Relaxed crystal structures

TaO(AsO4) (Cc), relaxed in r2SCAN:
{"group": "Cc", "cell": {"a": 7.692, "b": 7.551, "c": 7.524, "beta": 119.52}, "sites": [["Ta", "4a", 0, 0.504, 0.015], ["As", "4a", 0.0005, 0.1181, 0.2552], ["O", "4a", 0.0002, 0.559, 0.2574], ["O", "4a", 0.2017, -0.0119, 0.3508], ["O", "4a", 0.7982, -0.0108, 0.1581], ["O", "4a", -0.0093, 0.2451, 0.0659], ["O", "4a", 1.0104, 0.2427, 0.4464]]}

Sr2ScAsO6 (I4/m), relaxed in PBEsol:
{"group": "I4/m", "cell": {"a": 5.501, "c": 7.808}, "sites": [["Sr", "4d", 0, 0.5, 0.25], ["As", "2a", 0, 0, 0], ["Sc", "2b", 0, 0, 0.5], ["O", "4e", 0, 0, 0.236], ["O", "8h", 0.2548, 0.2169, 0]]}

Ba2ScAsO6 (Fm-3m), relaxed in r2SCAN:
{"group": "Fm-3m", "cell": {"a": 8.005}, "sites": [["Ba", "8c", 0.25, 0.25, 0.25], ["Sc", "4a", 0, 0, 0], ["As", "4b", 0.5, 0.5, 0.5], ["O", "24e", 0.2661, 0, 0]]}

Sr2ScAsO6 (Cmc21), relaxed in r2SCAN:
{"group": "Cmc2_1", "cell": {"a": 9.576, "b": 11.091, "c": 5.657}, "sites": [["Sc", "4a", 0, 0.0605, 0.25], ["Sr", "8b", 0.2968, 0.11, 0.7958], ["As", "4a", 0, 0.3222, 0.8551], ["O", "8b", 0.1379, -0.0122, 0.0164], ["O", "8b", 0.1472, 0.2946, 0.7048], ["O", "4a", 0, 0.2417, 0.1181], ["O", "4a", 0, 0.465, 0.9658]]}

Sr2ScAsO6 (P-3m1), relaxed in r2SCAN:
{"group": "P-3m1", "cell": {"a": 5.571, "c": 13.777}, "sites": [["Sc", "1a", 0, 0, 0], ["As", "1b", 0, 0, 0.5], ["As", "2d", "2/3", "1/3", 0.1574], ["Sc", "2d", "2/3", "1/3", 0.351], ["Sr", "2c", 0, 0, 0.2459], ["Sr", "2d", "1/3", "2/3", 0.0969], ["Sr", "2d", "1/3", "2/3", 0.395], ["O", "6i", 0.824, 0.176, 0.0862], ["O", "6i", 0.5121, 0.4879, 0.2418], ["O", "6i", 0.8464, 0.1536, 0.4232]]}

Ba2YAsO6 (Fm-3m), relaxed in PBEsol:
{"group": "Fm-3m", "cell": {"a": 8.158}, "sites": [["Ba", "8c", 0.25, 0.25, 0.25], ["Y", "4a", 0, 0, 0], ["As", "4b", 0.5, 0.5, 0.5], ["O", "24e", 0.2716, 0, 0]]}

TaO(AsO4) (Pnma), relaxed in PBEsol:
{"group": "Pnma", "cell": {"a": 7.523, "b": 6.66, "c": 7.86}, "sites": [["Ta", "4c", 0.1183, 0.25, 0.2539], ["As", "4c", 0.8742, 0.25, 0.8824], ["O", "4c", 0.6867, 0.25, 1.0028], ["O", "4c", 0.0612, 0.25, 0.0025], ["O", "8d", 0.8745, 0.0485, 0.754], ["O", "4c", 0.3733, 0.25, 0.1948]]}

TaO(AsO4) (P21/c), relaxed in r2SCAN:
{"group": "P2_1/c", "cell": {"a": 13.451, "b": 5.37, "c": 13.427, "beta": 119.88}, "sites": [["Ta", "4e", 0.0612, 0.246, 0.2012], ["Ta", "4e", 0.441, 0.7338, 0.1396], ["As", "4e", 0.1539, 0.7359, 0.0919], ["As", "4e", 0.3482, 0.2215, 0.938], ["O", "4e", 0.9974, 0.0447, 0.2713], ["O", "4e", 0.126, 0.9413, 0.1676], ["O", "4e", 0.1293, 0.4445, 0.1174], ["O", "4e", 0.2065, 0.2824, 0.3453], ["O", "4e", 0.9211, 0.1993, 0.0489], ["O", "4e", 0.5033, 0.5307, 0.2727], ["O", "4e", 0.3738, 0.4297, 0.0401], ["O", "4e", 0.3845, 0.9331, 0.9906], ["O", "4e", 0.293, 0.7729, 0.1327], ["O", "4e", 0.5855, 0.69, 0.1341]]}
